Relaxed structures from a DFT study of SiMe3(OH) adsorbed on amorphous Al2O3 with 7.2 OH per nm²

They can include metastable forms and reference structures, such as a clean host or a free molecule. Learned potentials proposed many of the starting structures, and made any amorphous part.

A slab (Al36C3H24O62Si), relaxed in r2SCAN+rVV10 with the first 52 atoms held:
126
Lattice="10.3634 0 0 -0.0736 10.699 0 0 0 33" pbc="T T F"
H 0.559 4.656 5
H 9.607 0.713 5.199
H 5.632 10.403 5.731
O 0.467 5.129 5.829
O 9.748 10.666 5.761
H 9.216 6.821 6.071
O 5.081 10.394 6.52
H 5.85 3.325 6.611
H 1.074 0.032 6.696
O 8.667 6.339 6.703
O 9.895 2.857 6.856
O 7.309 9.059 6.923
O 7.394 1.112 7.008
O 5.21 2.731 7.013
O 2.407 3.369 7.13
Al 9.449 4.684 7.081
Al 1.776 5.05 7.104
O 2.843 6.349 7.106
Al 8.641 10.293 7.097
O 1.708 0.529 7.281
Al 1.059 2.227 7.485
Al 5.694 1.061 7.626
O 7.882 4.029 7.639
O 9.609 8.793 7.656
Al 5.698 9.097 7.78
Al 8.473 2.212 7.85
Al 8.071 7.673 7.858
O 3.776 9.044 8.201
Al 3.864 3.176 8.336
O 0.419 4.942 8.326
O 9.387 0.712 8.424
Al 3.141 7.388 8.432
O 4.031 1.361 8.509
O 6.329 7.542 8.528
Al 2.936 10.63 8.5
O 5.972 10.427 8.972
Al 6.879 4.149 9.114
O 0.801 2.328 9.245
O 5.134 4.168 9.174
Al 10.305 8.272 9.16
O 1.593 7.613 9.329
O 9.011 7.104 9.36
O 7.605 2.534 9.503
O 2.728 4.054 9.619
Al 0.226 0.58 9.739
O 4.096 6.629 9.674
Al 0.954 4.024 9.782
O 1.936 10.629 9.955
O 7.274 5.504 10.122
Al 5.875 6.843 10.183
O 9.971 9.604 10.252
Al 4.009 4.947 10.604
Al 5.899 10.119 10.642
Al 8.886 5.943 10.72
O 10.044 4.544 10.951
Al 8.027 1.821 11.085
Al 1.99 7.263 11.076
O 9.751 1.327 11.215
O 6.374 8.443 11.2
O 4.397 10.54 11.492
O 6.889 0.565 11.579
O 2.479 5.647 11.567
O 5.236 5.971 11.62
O 0.263 7.416 11.647
Al 2.563 10.398 11.681
O 4.524 3.557 11.755
Al 10.102 9.121 11.898
O 2.744 8.533 12.045
O 7.667 3.131 12.188
O 2.317 1.433 12.33
O 8.598 5.937 12.537
O 0.894 10.223 12.523
Al 0.416 1.202 12.708
Al 3.506 2.594 12.835
Al 6.029 3.348 12.761
Al 9.607 4.36 12.809
Al 7.065 8.47 12.883
Al 5.363 0.236 13.03
O 8.814 8.636 12.962
O 0.286 2.912 13.349
Al 2.263 5.35 13.306
Al 5.141 6.137 13.322
Al 9.951 7.008 13.426
O 5.093 1.916 13.502
O 0.542 5.486 13.523
H 1.212 3.258 13.652
O 2.646 3.744 13.813
O 6.623 9.975 13.778
O 9.446 0.895 13.938
O 6.01 4.694 13.919
O 3.493 6.573 13.873
O 6.483 7.14 13.859
Al 2.843 8.341 13.91
O 3.897 9.988 13.89
O 0.987 8.03 14.127
Al 7.594 5.611 14.345
O 8.655 4.125 14.37
Al 8.066 10.625 14.617
Al 9.18 2.496 14.861
H 3.887 10.071 14.86
O 8.942 6.791 14.954
H 0.819 8.376 15.011
O 7.633 1.529 15.334
H 8.665 7.659 15.321
O 2.959 8.658 15.672
H 6.841 1.813 15.789
O 8.501 9.418 15.799
H 5.279 3.091 16.055
H 4.032 5.947 16.185
O 10.085 2.495 16.33
O 7.171 5.489 16.269
H 2.924 7.917 16.275
H 0.491 3.059 16.402
H 9.051 9.712 16.528
H 8.028 5.717 16.653
C 5.507 3.262 17.112
C 4.527 6.156 17.136
H 4.837 7.204 17.13
Si 5.973 5.036 17.391
H 6.304 2.595 17.453
H 4.608 3.01 17.68
H 3.794 6.013 17.936
C 6.781 5.278 19.048
H 7.683 4.669 19.141
H 7.052 6.323 19.215
H 6.103 4.982 19.852

A slab (Al36C3H24O62Si), relaxed in r2SCAN+rVV10 with the first 52 atoms held:
126
Lattice="10.3634 0 0 -0.0736 10.699 0 0 0 33" pbc="T T F"
H 0.559 4.656 5
H 9.607 0.713 5.199
H 5.632 10.403 5.731
O 0.467 5.129 5.829
O 9.748 10.666 5.761
H 9.216 6.821 6.071
O 5.081 10.394 6.52
H 5.85 3.325 6.611
H 1.074 0.032 6.696
O 8.667 6.339 6.703
O 9.895 2.857 6.856
O 7.309 9.059 6.923
O 7.394 1.112 7.008
O 5.21 2.731 7.013
O 2.407 3.369 7.13
Al 9.449 4.684 7.081
Al 1.776 5.05 7.104
O 2.843 6.349 7.106
Al 8.641 10.293 7.097
O 1.708 0.529 7.281
Al 1.059 2.227 7.485
Al 5.694 1.061 7.626
O 7.882 4.029 7.639
O 9.609 8.793 7.656
Al 5.698 9.097 7.78
Al 8.473 2.212 7.85
Al 8.071 7.673 7.858
O 3.776 9.044 8.201
Al 3.864 3.176 8.336
O 0.419 4.942 8.326
O 9.387 0.712 8.424
Al 3.141 7.388 8.432
O 4.031 1.361 8.509
O 6.329 7.542 8.528
Al 2.936 10.63 8.5
O 5.972 10.427 8.972
Al 6.879 4.149 9.114
O 0.801 2.328 9.245
O 5.134 4.168 9.174
Al 10.305 8.272 9.16
O 1.593 7.613 9.329
O 9.011 7.104 9.36
O 7.605 2.534 9.503
O 2.728 4.054 9.619
Al 0.226 0.58 9.739
O 4.096 6.629 9.674
Al 0.954 4.024 9.782
O 1.936 10.629 9.955
O 7.274 5.504 10.122
Al 5.875 6.843 10.183
O 9.971 9.604 10.252
Al 4.009 4.947 10.604
Al 5.897 10.117 10.644
Al 8.885 5.942 10.72
O 10.044 4.544 10.95
Al 8.027 1.818 11.086
Al 1.99 7.265 11.076
O 9.751 1.324 11.215
O 6.374 8.444 11.208
O 4.395 10.534 11.499
O 6.889 0.562 11.582
O 2.478 5.646 11.562
O 5.235 5.973 11.616
O 0.267 7.421 11.651
Al 2.559 10.395 11.682
O 4.525 3.556 11.755
Al 10.097 9.123 11.898
O 2.745 8.531 12.051
O 7.674 3.125 12.193
O 2.317 1.428 12.332
O 8.597 5.939 12.534
O 0.89 10.222 12.526
Al 0.412 1.202 12.71
Al 3.507 2.589 12.832
Al 6.032 3.341 12.762
Al 9.606 4.362 12.808
Al 7.067 8.472 12.893
Al 5.361 0.232 13.035
O 8.814 8.635 12.963
Al 2.261 5.346 13.3
Al 5.146 6.13 13.316
O 0.283 2.911 13.352
Al 9.954 7.013 13.426
O 5.091 1.911 13.5
O 0.543 5.488 13.518
H 1.219 3.258 13.647
O 2.632 3.735 13.802
O 6.623 9.979 13.793
O 9.437 0.901 13.943
O 6.023 4.695 13.898
O 3.498 6.557 13.867
O 6.476 7.144 13.873
Al 2.853 8.325 13.914
O 3.896 9.977 13.905
O 0.998 8.028 14.137
Al 7.596 5.613 14.348
O 8.663 4.133 14.376
Al 8.058 10.643 14.635
Al 9.193 2.506 14.858
O 8.945 6.791 14.945
H 3.902 10.061 14.874
H 0.83 8.341 15.034
O 7.633 1.557 15.347
H 8.672 7.642 15.343
O 3.012 8.589 15.684
H 6.857 1.852 15.821
O 8.51 9.447 15.819
H 4.003 5.431 16.001
O 10.09 2.514 16.333
O 7.17 5.396 16.265
H 2.961 7.828 16.261
H 0.533 3.025 16.391
H 5.491 8.068 16.408
H 9.096 9.748 16.517
H 8.05 5.252 16.637
H 4.543 3.961 16.801
C 4.411 5.037 16.933
Si 5.993 5.875 17.411
C 5.865 7.719 17.373
H 6.835 8.192 17.54
H 3.662 5.19 17.715
H 5.172 8.078 18.14
H 6.789 4.156 19.012
C 6.652 5.24 19.031
H 7.613 5.696 19.283
H 5.961 5.473 19.844

A slab (Al36C3H24O62Si), relaxed in r2SCAN+rVV10 with the first 52 atoms held:
126
Lattice="10.3634 0 0 -0.0736 10.699 0 0 0 33" pbc="T T F"
H 0.559 4.656 5
H 9.607 0.713 5.199
H 5.632 10.403 5.731
O 0.467 5.129 5.829
O 9.748 10.666 5.761
H 9.216 6.821 6.071
O 5.081 10.394 6.52
H 5.85 3.325 6.611
H 1.074 0.032 6.696
O 8.667 6.339 6.703
O 9.895 2.857 6.856
O 7.309 9.059 6.923
O 7.394 1.112 7.008
O 5.21 2.731 7.013
O 2.407 3.369 7.13
Al 9.449 4.684 7.081
Al 1.776 5.05 7.104
O 2.843 6.349 7.106
Al 8.641 10.293 7.097
O 1.708 0.529 7.281
Al 1.059 2.227 7.485
Al 5.694 1.061 7.626
O 7.882 4.029 7.639
O 9.609 8.793 7.656
Al 5.698 9.097 7.78
Al 8.473 2.212 7.85
Al 8.071 7.673 7.858
O 3.776 9.044 8.201
Al 3.864 3.176 8.336
O 0.419 4.942 8.326
O 9.387 0.712 8.424
Al 3.141 7.388 8.432
O 4.031 1.361 8.509
O 6.329 7.542 8.528
Al 2.936 10.63 8.5
O 5.972 10.427 8.972
Al 6.879 4.149 9.114
O 0.801 2.328 9.245
O 5.134 4.168 9.174
Al 10.305 8.272 9.16
O 1.593 7.613 9.329
O 9.011 7.104 9.36
O 7.605 2.534 9.503
O 2.728 4.054 9.619
Al 0.226 0.58 9.739
O 4.096 6.629 9.674
Al 0.954 4.024 9.782
O 1.936 10.629 9.955
O 7.274 5.504 10.122
Al 5.875 6.843 10.183
O 9.971 9.604 10.252
Al 4.009 4.947 10.604
Al 5.895 10.12 10.644
Al 8.884 5.941 10.721
O 10.048 4.546 10.954
Al 8.026 1.819 11.086
Al 1.993 7.265 11.079
O 9.752 1.329 11.209
O 6.374 8.446 11.2
O 4.394 10.535 11.503
O 6.892 0.56 11.58
O 2.48 5.648 11.569
O 5.237 5.968 11.614
O 0.271 7.426 11.659
Al 2.558 10.394 11.682
O 4.521 3.555 11.752
Al 10.098 9.127 11.897
O 2.747 8.531 12.054
O 7.667 3.125 12.191
O 2.313 1.429 12.325
O 8.606 5.939 12.54
O 0.889 10.224 12.527
Al 0.411 1.205 12.702
Al 3.504 2.588 12.828
Al 6.027 3.334 12.759
Al 9.617 4.367 12.815
Al 7.069 8.478 12.882
Al 5.355 0.229 13.042
O 8.816 8.64 12.964
Al 2.268 5.349 13.309
Al 5.152 6.133 13.315
O 0.288 2.912 13.355
Al 9.96 7.019 13.432
O 5.084 1.909 13.495
O 0.548 5.492 13.53
H 1.228 3.258 13.649
O 2.632 3.732 13.804
O 6.488 7.143 13.846
O 6.625 9.98 13.792
O 9.416 0.909 13.913
O 6.015 4.686 13.905
O 3.508 6.554 13.877
Al 2.862 8.322 13.919
O 3.899 9.973 13.913
O 1.008 8.028 14.149
O 8.665 4.131 14.378
Al 7.617 5.628 14.352
Al 8.061 10.641 14.626
Al 9.201 2.503 14.851
H 3.919 10.028 14.884
O 8.935 6.807 14.954
H 0.885 8.261 15.077
H 8.665 7.671 15.328
O 7.642 1.55 15.362
O 3.009 8.575 15.696
O 8.516 9.452 15.818
H 6.995 1.753 16.035
H 6.136 4.879 16.026
O 6.916 5.433 16.164
H 3.126 7.799 16.242
O 10.127 2.452 16.309
H 0.581 2.947 16.363
H 9.159 9.741 16.469
H 9.755 6.14 17.281
H 7.309 8.171 17.456
H 9.448 4.427 17.581
Si 7.383 5.731 17.784
C 9.202 5.441 17.91
H 5.785 7.582 18.12
C 6.871 7.468 18.17
H 6.741 3.461 18.539
H 5.342 4.549 18.587
C 6.417 4.479 18.769
H 9.532 5.561 18.945
H 7.193 7.758 19.173
H 6.573 4.631 19.84

A slab (Al36C3H24O62Si), relaxed in r2SCAN+rVV10 with the first 52 atoms held:
126
Lattice="10.3634 0 0 -0.0736 10.699 0 0 0 33" pbc="T T F"
H 0.559 4.656 5
H 9.607 0.713 5.199
H 5.632 10.403 5.731
O 0.467 5.129 5.829
O 9.748 10.666 5.761
H 9.216 6.821 6.071
O 5.081 10.394 6.52
H 5.85 3.325 6.611
H 1.074 0.032 6.696
O 8.667 6.339 6.703
O 9.895 2.857 6.856
O 7.309 9.059 6.923
O 7.394 1.112 7.008
O 5.21 2.731 7.013
O 2.407 3.369 7.13
Al 9.449 4.684 7.081
Al 1.776 5.05 7.104
O 2.843 6.349 7.106
Al 8.641 10.293 7.097
O 1.708 0.529 7.281
Al 1.059 2.227 7.485
Al 5.694 1.061 7.626
O 7.882 4.029 7.639
O 9.609 8.793 7.656
Al 5.698 9.097 7.78
Al 8.473 2.212 7.85
Al 8.071 7.673 7.858
O 3.776 9.044 8.201
Al 3.864 3.176 8.336
O 0.419 4.942 8.326
O 9.387 0.712 8.424
Al 3.141 7.388 8.432
O 4.031 1.361 8.509
O 6.329 7.542 8.528
Al 2.936 10.63 8.5
O 5.972 10.427 8.972
Al 6.879 4.149 9.114
O 0.801 2.328 9.245
O 5.134 4.168 9.174
Al 10.305 8.272 9.16
O 1.593 7.613 9.329
O 9.011 7.104 9.36
O 7.605 2.534 9.503
O 2.728 4.054 9.619
Al 0.226 0.58 9.739
O 4.096 6.629 9.674
Al 0.954 4.024 9.782
O 1.936 10.629 9.955
O 7.274 5.504 10.122
Al 5.875 6.843 10.183
O 9.971 9.604 10.252
Al 4.009 4.947 10.604
Al 8.884 5.936 10.697
Al 5.941 10.133 10.655
O 10.056 4.56 10.96
Al 8.05 1.808 11.07
Al 1.971 7.27 11.087
O 9.783 1.362 11.189
O 6.36 8.421 11.175
O 7.087 0.447 11.52
O 4.433 10.525 11.523
O 2.449 5.642 11.559
O 5.23 5.959 11.619
O 0.25 7.456 11.705
Al 2.565 10.384 11.732
O 4.499 3.57 11.777
Al 10.053 9.157 11.905
O 2.749 8.502 12.075
O 7.614 3.085 12.19
O 2.281 1.461 12.262
O 8.61 5.942 12.513
O 0.874 10.224 12.532
Al 0.418 1.215 12.672
Al 3.456 2.602 12.817
Al 5.996 3.31 12.778
Al 9.685 4.387 12.811
Al 7.011 8.502 12.848
O 8.764 8.694 12.998
Al 5.14 0.185 13.161
O 0.283 2.918 13.332
Al 2.255 5.351 13.301
Al 5.111 6.122 13.322
O 5.024 1.901 13.5
Al 9.955 7.062 13.485
O 0.543 5.534 13.554
H 1.231 3.25 13.669
O 2.587 3.734 13.805
O 6.472 7.132 13.795
O 6.467 9.963 13.774
O 3.473 10.186 13.81
O 9.386 0.893 13.854
O 6.038 4.697 13.916
O 3.473 6.543 13.87
Al 2.817 8.336 13.954
Al 7.627 5.627 14.081
O 0.967 8.075 14.24
O 8.653 4.137 14.344
Al 8.007 10.604 14.527
H 3.018 10.681 14.535
Al 9.133 2.473 14.761
O 8.832 6.745 14.942
H 0.75 8.492 15.083
O 7.609 1.513 15.291
H 8.538 7.593 15.337
O 2.145 0.939 15.69
H 1.271 1.405 15.729
O 3.236 8.529 15.66
O 8.47 9.401 15.704
H 6.894 1.702 15.903
H 4.999 1.554 15.994
O 10.235 2.381 16.118
H 3.263 7.713 16.161
H 0.222 3.212 16.445
H 4.841 10.505 16.362
H 8.617 9.677 16.61
C 4.739 0.811 16.755
H 2.887 3.541 17.036
Si 2.936 1.071 17.154
H 5.366 0.959 17.639
C 2.7 2.802 17.82
H 2.353 9.508 17.935
H 1.689 2.95 18.205
C 2.218 10.507 18.355
H 1.152 10.665 18.543
H 3.392 3.003 18.642
H 2.737 10.556 19.316
